Relaxed point defects in HgSrS2 (R-3m)

Each is one defect in a periodic cell, named by the atoms that it adds and removes. Nearby atoms may have rearranged, and its site needn't be the most stable one. Unless it was free, the lattice is the bulk crystal's, which may come from another functional.

Sr in place of one S atom (Hg12S23Sr13, charge +2), relaxed in r2SCAN:
48
Lattice="-9.1568 2.6433 -7.469 -2.2892 -9.2516 -7.469 -11.4459 1.3217 7.469" pbc="T T T"
Sr -11.479 -3.853 -11.268
S -11.585 -1.312 -9.869
S -9.244 -5.255 -9.809
S -13.697 -5.216 -9.765
S -18.291 -5.417 -9.694
Hg -11.688 -1.269 -7.579
Hg -9.276 -5.29 -7.479
Hg -4.603 -5.343 -7.463
Hg -18.266 -5.474 -7.381
Hg -13.628 -5.308 -7.445
Sr -9.117 0.855 -6.998
S -7.103 -0.887 -5.322
S -11.195 -0.803 -5.343
S -9.25 -5.265 -5.166
S -4.697 -5.238 -5.155
S -15.947 -1.375 -5.22
S -18.209 -5.498 -5.064
S -13.638 -5.359 -5.138
S -13.65 2.665 -4.995
Sr -18.237 -2.791 -3.802
Sr -9.246 -2.61 -3.782
Sr -4.72 -2.62 -3.802
Sr -16.067 1.282 -3.819
Sr -6.954 -6.561 -3.667
Sr -13.764 -2.742 -3.746
Sr -15.801 -6.803 -3.603
Sr -11.472 -6.742 -3.581
Sr -6.513 1.271 -3.272
Sr -11.76 1.286 -3.235
S -7 -3.868 -2.362
S -18.287 -0.172 -2.385
S -9.146 0.124 -2.434
S -15.985 -4.126 -2.301
S -11.471 -3.981 -2.323
S -13.999 -0.204 -2.233
S -4.349 -0.207 -2.121
Hg -6.903 -3.932 -0.053
Hg -18.111 -0.05 -0.101
Hg -9.136 0.084 -0.099
Hg -11.429 -3.972 -0.006
Hg -13.883 -0.138 0.07
Hg -4.428 -0.131 0.182
Hg -13.752 -6.455 0.457
S -9.143 0.004 2.208
S -11.351 -4.01 2.309
S -13.779 -0.102 2.363
Sr -11.407 -1.336 3.664
S -11.342 1.041 5.522

Sr in place of one S atom (Hg12S23Sr13, charge -2), relaxed in r2SCAN:
48
Lattice="-9.1568 2.6433 -7.469 -2.2892 -9.2516 -7.469 -11.4459 1.3217 7.469" pbc="T T T"
Sr -11.442 -3.691 -11.054
S -13.617 -5.382 -9.904
S -9.272 -5.426 -9.795
S -18.379 -5.332 -9.686
S -11.275 -1.206 -9.6
Hg -13.592 -5.346 -7.592
Hg -9.255 -5.442 -7.471
Hg -18.408 -5.232 -7.361
Hg -16.024 -1.428 -7.369
Sr -9.154 -1.346 -7.312
Hg -2.664 -8.294 -6.619
S -13.697 -5.373 -5.289
S -9.21 -5.339 -5.156
S -7.066 -1.476 -5.222
S -11.25 -1.334 -5.182
S -4.629 -5.331 -5.128
S -16.024 -1.41 -5.059
S -18.299 -5.151 -5.049
S -13.958 2.505 -4.832
Sr -13.556 -2.715 -3.944
Sr -16.035 -6.645 -3.767
Sr -4.71 -2.615 -3.774
Sr -11.519 -6.734 -3.726
Sr -6.912 -6.722 -3.721
Sr -6.593 0.987 -3.734
Sr -9.15 -2.635 -3.575
Sr -18.311 -2.573 -3.468
Sr -11.689 1.038 -3.522
Sr -16.242 1.155 -3.468
S -11.485 -4.129 -2.294
S -15.903 -4.001 -2.299
S -13.93 -0.3 -2.271
S -4.392 -0.122 -2.296
S -9.112 0.122 -2.306
S -6.868 -4.122 -2.21
S -18.6 -0.004 -2.069
Hg -2.062 -1.37 -1.346
Hg -18.918 2.791 -0.098
Hg -11.536 -4.216 0.011
Hg -15.929 -4.068 0.016
Hg -13.861 -0.238 0.023
Hg -9.011 0.096 -0.005
Hg -3.31 -0.664 0.825
S -11.405 -4.102 2.312
S -13.773 -0.078 2.297
S -9.057 -0.057 2.29
Sr -11.398 -1.381 3.614
S -11.52 1.234 5.08

Sr in place of one S atom (Hg12S23Sr13, charge +3, atomic moments summing to 0.6 μB), loosely relaxed in r2SCAN:
48
Lattice="-9.1568 2.6433 -7.469 -2.2892 -9.2516 -7.469 -11.4459 1.3217 7.469" pbc="T T T"
Sr -11.464 -3.785 -10.961
S -9.185 -5.285 -9.756
S -18.297 -5.425 -9.706
S -13.719 -5.237 -9.687
Hg -11.664 -1.147 -7.516
Hg -18.309 -5.459 -7.398
Hg -4.553 -5.385 -7.362
Hg -13.677 -5.327 -7.373
Hg -9.2 -5.295 -7.434
Sr -9.041 0.851 -6.914
S -7.085 -0.917 -5.308
S -11.112 -0.746 -5.291
S -15.975 -1.39 -5.185
S -18.317 -5.482 -5.078
S -13.661 -5.372 -5.067
S -4.604 -5.322 -5.058
S -9.178 -5.242 -5.127
S -20.588 -1.468 -5.094
S -13.643 2.64 -4.992
Sr -15.932 -6.814 -3.763
Sr -18.248 -2.795 -3.789
Sr -4.746 -2.646 -3.788
Sr -16.069 1.276 -3.817
Sr -11.372 -6.739 -3.707
Sr -13.782 -2.734 -3.739
Sr -9.238 -2.625 -3.723
Sr -6.928 -6.593 -3.637
Sr -6.526 1.232 -3.213
Sr -11.785 1.284 -3.182
S -18.316 -0.153 -2.375
S -9.165 0.103 -2.422
S -11.536 -4.048 -2.274
S -6.991 -3.904 -2.328
S -2.397 -3.797 -2.336
S -15.929 -4.203 -2.231
S -14.027 -0.222 -2.225
S -4.324 -0.22 -2.121
Hg -13.754 -5.873 -0.908
Hg -18.113 -0.071 -0.093
Hg -9.147 0.059 -0.095
Hg -6.905 -3.962 -0.021
Hg -11.502 -4.029 0.065
Hg -13.904 -0.175 0.073
Hg -4.408 -0.139 0.184
S -9.152 -0.023 2.211
S -13.796 -0.17 2.365
Sr -11.4 -1.393 3.578
S -11.338 1.064 5.516

Sr in place of one S atom (Hg12S23Sr13, charge +1, atomic moments summing to 0.3 μB), relaxed in r2SCAN:
48
Lattice="-9.1568 2.6433 -7.469 -2.2892 -9.2516 -7.469 -11.4459 1.3217 7.469" pbc="T T T"
Sr -11.485 -3.942 -11.347
S -9.232 -5.225 -9.77
S -18.297 -5.393 -9.691
S -13.72 -5.212 -9.747
Hg -11.577 -1.289 -7.633
Hg -18.272 -5.453 -7.377
Hg -13.675 -5.312 -7.43
Hg -9.244 -5.277 -7.444
Sr -9.09 0.943 -6.844
S -11.177 -0.883 -5.371
S -7.082 -0.99 -5.298
S -4.708 -5.236 -5.152
S -15.97 -1.361 -5.201
S -18.195 -5.489 -5.064
S -13.66 -5.363 -5.121
S -9.261 -5.297 -5.13
Sr -18.265 -2.782 -3.802
Sr -9.241 -2.64 -3.758
Sr -4.703 -2.621 -3.813
Sr -16.047 1.287 -3.78
Sr -6.942 -6.573 -3.685
Sr -13.765 -2.734 -3.739
Sr -15.813 -6.788 -3.551
Sr -11.511 -6.744 -3.539
Sr -11.628 1.341 -3.372
Sr -6.642 1.334 -3.387
S -2.428 -4.01 -2.456
S -6.964 -3.892 -2.351
S -18.276 -0.163 -2.388
S -9.148 0.057 -2.369
S -15.993 -4.074 -2.324
S -11.483 -3.977 -2.326
S -13.869 -0.141 -2.264
S -4.45 -0.141 -2.173
Hg -18.18 -0.081 -0.1
Hg -15.915 -4.083 0.004
Hg -11.536 -4.013 0.002
Hg -6.903 -3.925 -0.039
Hg -13.82 -0.103 0.047
Hg -9.144 0.006 -0.039
Hg -4.467 -0.102 0.136
Hg -13.753 -6.323 0.392
S -11.36 -3.996 2.32
S -13.774 -0.071 2.346
S -9.144 -0.007 2.274
S -4.519 0.007 2.434
Sr -11.425 -1.341 3.692
S -11.378 1.009 5.537

Sr in place of one S atom (Hg12S23Sr13, charge -1, atomic moments summing to 0.6 μB), relaxed in r2SCAN:
48
Lattice="-9.1568 2.6433 -7.469 -2.2892 -9.2516 -7.469 -11.4459 1.3217 7.469" pbc="T T T"
Hg -11.671 -6.7 -13.497
Sr -11.461 -3.737 -10.888
S -13.698 -5.446 -9.88
S -9.233 -5.436 -9.769
S -18.288 -5.334 -9.702
S -11.327 -1.171 -9.499
Hg -13.662 -5.412 -7.56
Hg -9.243 -5.491 -7.445
Hg -18.259 -5.227 -7.37
Hg -16.005 -1.435 -7.384
Sr -9.079 -1.634 -7.324
S -11.183 -1.372 -5.265
S -13.656 -5.34 -5.247
S -6.992 -1.511 -5.224
S -4.515 -5.408 -5.132
S -9.193 -5.321 -5.137
S -16.008 -1.376 -5.076
S -18.209 -5.159 -5.047
Sr -13.523 -2.638 -3.927
Sr -6.738 1.093 -3.949
Sr -6.881 -6.698 -3.755
Sr -4.679 -2.689 -3.785
Sr -11.578 1.085 -3.787
Sr -15.928 -6.583 -3.702
Sr -11.503 -6.702 -3.63
Sr -18.308 -2.557 -3.526
Sr -9.124 -2.606 -3.549
Sr -16.229 1.195 -3.547
S -11.455 -4.052 -2.252
S -15.891 -3.913 -2.293
S -13.825 -0.113 -2.314
S -4.522 -0.045 -2.282
S -9.111 0.163 -2.332
S -6.851 -4.117 -2.226
S -18.584 0.023 -2.101
Hg -1.868 -1.441 -0.841
Hg -18.577 2.429 -0.171
Hg -15.882 -3.998 0.016
Hg -13.84 -0.059 -0.003
Hg -9.083 0.16 -0.02
Hg -11.541 -4.135 0.054
Hg -4.606 -0.109 0.051
S -13.82 0.021 2.301
S -9.134 -0.002 2.285
S -11.508 -4.107 2.364
S -4.739 -0.115 2.366
Sr -11.47 -1.33 3.647
S -11.524 1.25 5.249

Hg in place of one S atom (Hg13S23Sr12, charge +2), relaxed in r2SCAN:
48
Lattice="-9.1568 2.6433 -7.469 -2.2892 -9.2516 -7.469 -11.4459 1.3217 7.469" pbc="T T T"
Sr -11.435 -3.709 -11.022
S -18.286 -5.289 -9.798
S -13.653 -5.26 -9.804
S -9.213 -5.246 -9.818
S -11.454 -1.111 -9.725
Hg -9.118 1.96 -7.724
Hg -18.326 -5.296 -7.49
Hg -4.574 -5.289 -7.454
Hg -13.651 -5.242 -7.486
Hg -9.151 -5.232 -7.501
Hg -16.002 -1.327 -7.441
Hg -11.521 -1.228 -7.433
Hg -9.199 0.332 -5.663
S -18.326 -5.267 -5.176
S -13.657 -5.234 -5.184
S -9.053 -5.205 -5.198
S -7.018 -1.194 -5.182
S -4.526 -5.281 -5.143
S -15.982 -1.294 -5.141
S -11.314 -1.212 -5.1
Sr -15.97 -6.561 -3.785
Sr -11.344 -6.543 -3.787
Sr -18.314 -2.607 -3.775
Sr -16.11 1.373 -3.808
Sr -6.836 -6.6 -3.737
Sr -13.823 -2.699 -3.655
Sr -4.637 -2.648 -3.729
Sr -9.149 -2.734 -3.573
Sr -6.559 1.329 -3.465
Sr -11.754 1.281 -3.357
S -9.129 0.127 -2.505
S -18.396 0.046 -2.353
S -16.119 -3.984 -2.29
S -6.849 -3.991 -2.28
S -11.495 -3.935 -2.293
S -14.011 -0.095 -2.248
S -4.391 -0.085 -2.224
Hg -9.116 0.177 -0.168
Hg -18.309 0.043 -0.059
Hg -11.502 -3.957 0.015
Hg -4.451 -0.061 0.082
Hg -13.932 -0.041 0.054
S -9.141 0.117 2.133
S -11.479 -3.956 2.322
S -13.849 0.028 2.346
S -4.52 -0.015 2.382
Sr -11.435 -1.208 3.565
S -11.355 1.427 5.026

Hg in place of one S atom (Hg13S23Sr12, charge -2), relaxed in r2SCAN:
48
Lattice="-9.1568 2.6433 -7.469 -2.2892 -9.2516 -7.469 -11.4459 1.3217 7.469" pbc="T T T"
Sr -11.565 -3.7 -11.334
S -13.64 -5.328 -9.871
S -9.365 -5.259 -9.862
S -11.485 -1.223 -9.73
S -18.236 -5.313 -9.64
Hg -13.618 -5.289 -7.545
Hg -9.256 -5.281 -7.54
Hg -19.634 -4.889 -7.395
Hg -16.089 -1.306 -7.403
Hg -11.482 -1.256 -7.419
Hg -9.296 2.396 -5.653
S -18.267 -5.319 -5.251
S -13.593 -5.301 -5.239
S -9.163 -5.286 -5.225
S -4.759 -5.213 -5.225
S -16.023 -1.264 -5.095
S -11.499 -1.325 -5.109
S -6.943 -1.23 -5.143
Sr -15.993 -6.522 -3.766
Sr -4.663 -2.7 -3.804
Sr -6.905 -6.629 -3.693
Sr -18.233 -2.808 -3.66
Sr -9.184 -2.678 -3.746
Sr -6.61 1.337 -3.673
Sr -11.362 -6.727 -3.632
Sr -13.866 -2.782 -3.64
Sr -16.034 1.408 -3.601
Sr -11.579 1.188 -3.517
S -9.077 0.032 -2.391
S -6.927 -3.959 -2.253
S -11.448 -3.947 -2.29
S -18.339 -0.055 -2.292
S -13.834 -0.124 -2.261
S -4.503 -0.102 -2.267
S -16.048 -4.028 -2.12
Hg -13.023 -6.613 -0.428
Hg -9.08 -0.022 -0.073
Hg -13.858 -0.097 0.05
Hg -4.461 -0.076 0.041
Hg -18.317 0.045 0.011
Hg -11.439 -4.037 0.06
Hg -15.099 -4.928 0.177
S -9.084 -0.048 2.23
S -13.791 -0.035 2.344
S -11.327 -3.918 2.393
S -4.489 -0.053 2.353
Sr -11.42 -1.254 3.748
S -11.515 1.29 5.031

Hg in place of one S atom (Hg13S23Sr12, charge -4), loosely relaxed in r2SCAN:
48
Lattice="-9.1568 2.6433 -7.469 -2.2892 -9.2516 -7.469 -11.4459 1.3217 7.469" pbc="T T T"
Sr -11.544 -3.69 -11.2
S -13.632 -5.464 -9.905
S -9.298 -5.272 -9.813
S -18.268 -5.302 -9.661
S -11.399 -1.311 -9.613
Hg -13.622 -5.389 -7.584
Hg -9.237 -5.29 -7.493
Hg -19.584 -4.808 -7.42
Hg -16.075 -1.312 -7.42
Hg -6.859 -1.283 -7.436
Hg -11.39 -0.114 -7.287
Hg -9.62 2.364 -5.823
S -13.672 -5.413 -5.272
S -18.323 -5.288 -5.239
S -9.161 -5.293 -5.182
S -4.701 -5.196 -5.162
S -11.503 -1.571 -5.15
S -16.024 -1.287 -5.107
S -6.861 -1.287 -5.117
Sr -9.215 -2.628 -3.773
Sr -11.786 1.042 -3.807
Sr -6.87 -6.671 -3.719
Sr -16.069 -6.57 -3.695
Sr -13.788 -2.83 -3.728
Sr -6.652 1.319 -3.664
Sr -16.069 1.457 -3.696
Sr -11.384 -6.719 -3.647
Sr -18.211 -2.803 -3.635
Sr -4.505 -2.679 -3.605
S -9.189 0.111 -2.426
S -11.418 -3.963 -2.266
S -6.925 -3.965 -2.268
S -13.964 -0.173 -2.295
S -18.325 -0.038 -2.278
S -15.988 -4.031 -2.159
S -4.574 -0.002 -2.216
Hg -13.014 -6.609 -0.435
Hg -9.161 0.033 -0.107
Hg -13.881 -0.109 0.011
Hg -11.432 -4.157 0.092
Hg -3.686 -0.465 0.071
Hg -15.092 -4.908 0.21
S -9.208 -0.047 2.201
S -13.764 -0.015 2.303
S -4.695 0.051 2.322
S -11.325 -3.954 2.428
Sr -11.518 -1.317 3.833
S -11.496 1.297 5.017

Hg in place of one S atom (Hg13S23Sr12, charge +1, atomic moments summing to 0.6 μB), loosely relaxed in r2SCAN:
48
Lattice="-9.1568 2.6433 -7.469 -2.2892 -9.2516 -7.469 -11.4459 1.3217 7.469" pbc="T T T"
Sr -11.427 -3.712 -11.044
S -18.275 -5.281 -9.764
S -13.661 -5.241 -9.826
S -9.211 -5.238 -9.813
S -11.437 -1.116 -9.749
Hg -9.112 1.523 -7.97
Hg -18.339 -5.273 -7.456
Hg -13.659 -5.241 -7.509
Hg -9.17 -5.231 -7.496
Hg -11.419 -1.147 -7.438
Hg -9.184 0.7 -5.417
S -13.683 -5.267 -5.209
S -4.525 -5.292 -5.165
S -9.083 -5.219 -5.193
S -16.009 -1.29 -5.163
S -6.933 -1.21 -5.162
S -18.365 -5.244 -5.142
S -11.403 -1.235 -5.112
Sr -16.005 -6.555 -3.78
Sr -11.37 -6.566 -3.765
Sr -18.322 -2.583 -3.755
Sr -4.637 -2.642 -3.754
Sr -6.848 -6.593 -3.748
Sr -13.777 -2.686 -3.75
Sr -9.156 -2.659 -3.66
Sr -16.076 1.347 -3.738
Sr -11.672 1.269 -3.384
Sr -6.631 1.304 -3.45
S -9.131 0.078 -2.356
S -6.876 -3.974 -2.307
S -16.086 -3.944 -2.316
S -11.473 -3.929 -2.323
S -13.943 -0.118 -2.268
S -18.411 0.063 -2.338
S -4.421 -0.084 -2.215
Hg -11.491 -3.956 -0.017
Hg -16 -3.949 -0.01
Hg -6.87 -3.949 0.002
Hg -13.921 -0.049 0.032
Hg -9.081 0.026 -0.033
Hg -18.39 0.12 -0.029
Hg -4.461 -0.069 0.093
S -11.475 -3.946 2.293
S -13.853 0.041 2.321
S -9.085 0.061 2.27
S -4.518 -0.017 2.396
Sr -11.445 -1.196 3.561
S -11.404 1.449 4.943

Hg in place of one S atom (Hg13S23Sr12, charge -1, atomic moments summing to 0.5 μB), relaxed in r2SCAN:
48
Lattice="-9.1568 2.6433 -7.469 -2.2892 -9.2516 -7.469 -11.4459 1.3217 7.469" pbc="T T T"
Sr -11.44 -3.746 -11.277
S -13.619 -5.338 -9.906
S -9.301 -5.296 -9.827
S -18.331 -5.279 -9.691
S -11.468 -1.259 -9.728
Hg -13.625 -5.3 -7.585
Hg -9.229 -5.279 -7.507
Hg -19.404 -4.909 -7.471
Hg -16.064 -1.342 -7.419
Hg -11.469 -1.273 -7.42
Hg -6.865 -1.278 -7.427
Hg -9.316 2.293 -5.671
S -13.664 -5.291 -5.28
S -18.407 -5.288 -5.22
S -9.138 -5.277 -5.199
S -4.631 -5.314 -5.204
S -16.025 -1.288 -5.11
S -11.47 -1.322 -5.111
S -6.904 -1.256 -5.114
Sr -15.996 -6.586 -3.814
Sr -4.629 -2.733 -3.787
Sr -11.437 -6.661 -3.715
Sr -6.885 -6.643 -3.708
Sr -13.811 -2.756 -3.708
Sr -18.263 -2.749 -3.663
Sr -9.168 -2.675 -3.724
Sr -6.657 1.269 -3.57
Sr -16.086 1.375 -3.644
Sr -11.628 1.166 -3.495
S -9.132 0.023 -2.365
S -6.899 -3.998 -2.268
S -11.447 -3.933 -2.284
S -13.906 -0.135 -2.26
S -4.477 -0.129 -2.26
S -18.354 -0.047 -2.261
S -16.015 -4.073 -2.218
Hg -13.031 -6.501 -0.345
Hg -15.223 -4.669 0.05
Hg -13.868 -0.113 0.047
Hg -4.479 -0.094 0.049
Hg -9.133 -0.015 -0.049
Hg -11.424 -3.976 0.069
S -13.786 -0.054 2.341
S -9.124 -0.016 2.251
S -11.292 -3.848 2.4
S -4.528 -0.062 2.362
Sr -11.427 -1.216 3.804
S -11.5 1.343 5.114

Hg in place of one S atom (Hg13S23Sr12, charge -3, atomic moments summing to 0.5 μB), relaxed in r2SCAN:
48
Lattice="-9.1568 2.6433 -7.469 -2.2892 -9.2516 -7.469 -11.4459 1.3217 7.469" pbc="T T T"
Sr -11.525 -3.685 -11.319
S -13.588 -5.403 -9.898
S -9.33 -5.265 -9.817
S -11.451 -1.276 -9.718
S -18.215 -5.313 -9.62
Hg -13.564 -5.379 -7.564
Hg -9.274 -5.279 -7.486
Hg -19.475 -4.875 -7.38
Hg -16.057 -1.3 -7.415
Hg -6.872 -1.246 -7.427
Hg -11.781 -0.617 -7.39
Hg -10.169 1.923 -6.844
S -13.602 -5.372 -5.246
S -18.236 -5.318 -5.162
S -9.181 -5.285 -5.169
S -4.728 -5.224 -5.204
S -11.533 -1.492 -5.119
S -16.026 -1.284 -5.099
S -6.891 -1.225 -5.112
Sr -4.564 -2.699 -3.763
Sr -9.184 -2.622 -3.759
Sr -11.648 1.148 -3.78
Sr -15.964 -6.567 -3.681
Sr -6.865 -6.646 -3.712
Sr -13.812 -2.788 -3.676
Sr -18.212 -2.8 -3.613
Sr -6.564 1.312 -3.596
Sr -16.073 1.413 -3.628
Sr -11.394 -6.7 -3.514
S -9.127 0.128 -2.403
S -6.909 -3.953 -2.267
S -13.843 -0.107 -2.297
S -18.348 -0.041 -2.263
S -11.401 -3.898 -2.243
S -4.474 -0.111 -2.249
S -15.987 -4.022 -2.114
Hg -9.145 0.098 -0.073
Hg -12.868 -6.556 0.022
Hg -13.799 -0.053 0.01
Hg -11.369 -3.948 0.106
Hg -4.126 -0.626 0.082
Hg -15.011 -4.838 0.154
S -9.165 0.023 2.24
S -13.738 0.005 2.307
S -11.265 -3.861 2.444
S -4.671 -0.016 2.357
Sr -11.466 -1.216 3.837
S -11.489 1.305 5.244

Hg in place of one S atom (Hg13S23Sr12, charge -5, atomic moments summing to 0.6 μB), loosely relaxed in r2SCAN:
48
Lattice="-9.1568 2.6433 -7.469 -2.2892 -9.2516 -7.469 -11.4459 1.3217 7.469" pbc="T T T"
Sr -11.518 -3.674 -11.191
S -13.61 -5.465 -9.892
S -9.301 -5.31 -9.817
S -18.272 -5.297 -9.712
S -11.407 -1.295 -9.601
Hg -13.633 -5.39 -7.569
Hg -9.228 -5.299 -7.501
Hg -19.467 -4.571 -7.461
Hg -6.877 -1.308 -7.438
Hg -4.219 -6.62 -7.304
Hg -11.32 0.102 -7.313
Hg -9.441 2.259 -5.77
S -13.716 -5.411 -5.258
S -18.352 -5.32 -5.217
S -9.14 -5.282 -5.193
S -11.553 -1.543 -5.173
S -4.659 -5.222 -5.146
S -16.059 -1.313 -5.119
S -6.874 -1.33 -5.12
Sr -6.851 -6.74 -3.781
Sr -9.273 -2.612 -3.792
Sr -11.788 1.056 -3.848
Sr -11.377 -6.673 -3.65
Sr -18.237 -2.826 -3.661
Sr -13.789 -2.806 -3.723
Sr -16.055 1.45 -3.732
Sr -16.103 -6.606 -3.595
Sr -4.526 -2.701 -3.577
Sr -6.618 1.249 -3.616
S -9.199 0.098 -2.415
S -6.979 -4.005 -2.286
S -11.428 -3.926 -2.279
S -13.949 -0.152 -2.284
S -18.321 -0.045 -2.28
S -16.004 -4.007 -2.167
S -4.568 -0.091 -2.177
Hg -13.141 -6.55 -0.39
Hg -9.165 0.013 -0.098
Hg -6.968 -3.982 0.033
Hg -13.873 -0.104 0.023
Hg -11.391 -4.306 0.092
Hg -3.157 0.081 0.08
S -9.217 -0.032 2.211
S -13.782 -0.019 2.316
S -4.7 -0.036 2.291
S -11.32 -3.934 2.438
Sr -11.53 -1.318 3.842
S -11.418 1.297 5.006

S in place of one Hg atom (Hg23S49Sr24, charge +1, atomic moments summing to 0.6 μB), relaxed in r2SCAN:
96
Lattice="13.7351 7.93 0 13.7351 -7.93 0 -4.5784 5.2867 -14.9379" pbc="T T T"
Hg 9.147 5.292 -14.93
Hg 13.716 5.308 -14.923
Hg 18.309 5.307 -14.929
Hg 6.876 9.266 -14.931
Hg 11.451 9.25 -14.921
S 9.2 -2.665 -13.287
S 2.275 1.316 -12.63
S 6.853 1.329 -12.642
S 16.001 1.331 -12.626
S 11.447 1.35 -12.634
S -0.027 5.28 -12.633
S 4.544 5.28 -12.642
S 9.153 5.306 -12.618
S 13.719 5.317 -12.612
S 18.298 5.291 -12.62
S 6.863 9.237 -12.622
S 11.435 9.255 -12.609
Sr 4.572 0.003 -11.208
Sr 13.718 -0.001 -11.21
Sr 9.158 0.134 -11.202
Sr -2.256 3.942 -11.192
Sr 20.499 3.902 -11.196
Sr 2.272 3.956 -11.2
Sr 6.845 3.993 -11.219
Sr 11.442 4.003 -11.186
Sr 15.989 3.974 -11.197
Sr 4.546 7.915 -11.207
Sr 9.152 7.932 -11.179
Sr 13.733 7.941 -11.175
S 6.944 -1.359 -9.877
S 11.364 -1.333 -9.846
S 15.99 -1.331 -9.779
S 4.576 2.64 -9.79
S 13.709 2.635 -9.775
S 18.272 2.632 -9.767
S 9.137 2.691 -9.768
S 22.866 2.714 -9.839
S 6.849 6.628 -9.771
S -0.02 2.652 -9.712
S 11.447 6.639 -9.704
S 16.031 6.617 -9.742
Hg 6.937 -1.35 -7.554
Hg 11.378 -1.337 -7.527
Hg 16.002 -1.325 -7.469
Hg 4.569 2.648 -7.482
Hg 18.287 2.64 -7.456
Hg 9.155 2.671 -7.457
Hg 13.722 2.657 -7.466
Hg 22.863 2.723 -7.525
Hg 6.862 6.621 -7.459
Hg -0.026 2.576 -7.4
Hg 15.984 6.64 -7.432
Hg 11.504 6.671 -7.393
S 6.857 -1.302 -5.243
S 11.444 -1.317 -5.216
S 16.015 -1.322 -5.159
S 4.574 2.662 -5.17
S 9.169 2.673 -5.15
S 13.731 2.665 -5.155
S 22.837 2.685 -5.214
S -0.018 2.565 -5.081
S 18.284 2.649 -5.149
S 6.876 6.621 -5.149
S 15.983 6.639 -5.116
S 11.504 6.673 -5.073
Sr 9.139 -2.601 -3.76
Sr 6.872 1.336 -3.757
Sr 25.049 1.407 -3.758
Sr 18.323 5.297 -3.756
Sr 13.725 -2.639 -3.749
Sr 18.311 -2.628 -3.726
Sr 2.353 1.345 -3.736
Sr 11.446 1.326 -3.737
Sr 16.006 1.319 -3.718
Sr 20.57 1.337 -3.726
Sr 9.16 5.306 -3.716
Sr 13.752 5.25 -3.719
S 16.004 -3.974 -2.315
S 11.428 -3.933 -2.325
S 4.59 -0.003 -2.318
S 9.15 0.02 -2.326
S 13.715 -0.011 -2.304
S 18.297 0.009 -2.296
S 22.876 0.024 -2.301
S 6.869 3.972 -2.311
S 11.461 3.989 -2.303
S 16.043 3.981 -2.296
S 20.608 3.991 -2.318
S 13.764 7.938 -1.738
Hg 6.857 -3.95 -0.005
Hg 11.436 -3.953 -0.015
Hg 16.004 -3.965 -0.006
Hg 20.589 -3.96 0.001
Hg 4.569 -0.008 -0.007
Hg 9.135 0.002 -0.015
S 14.592 7.263 -0.047
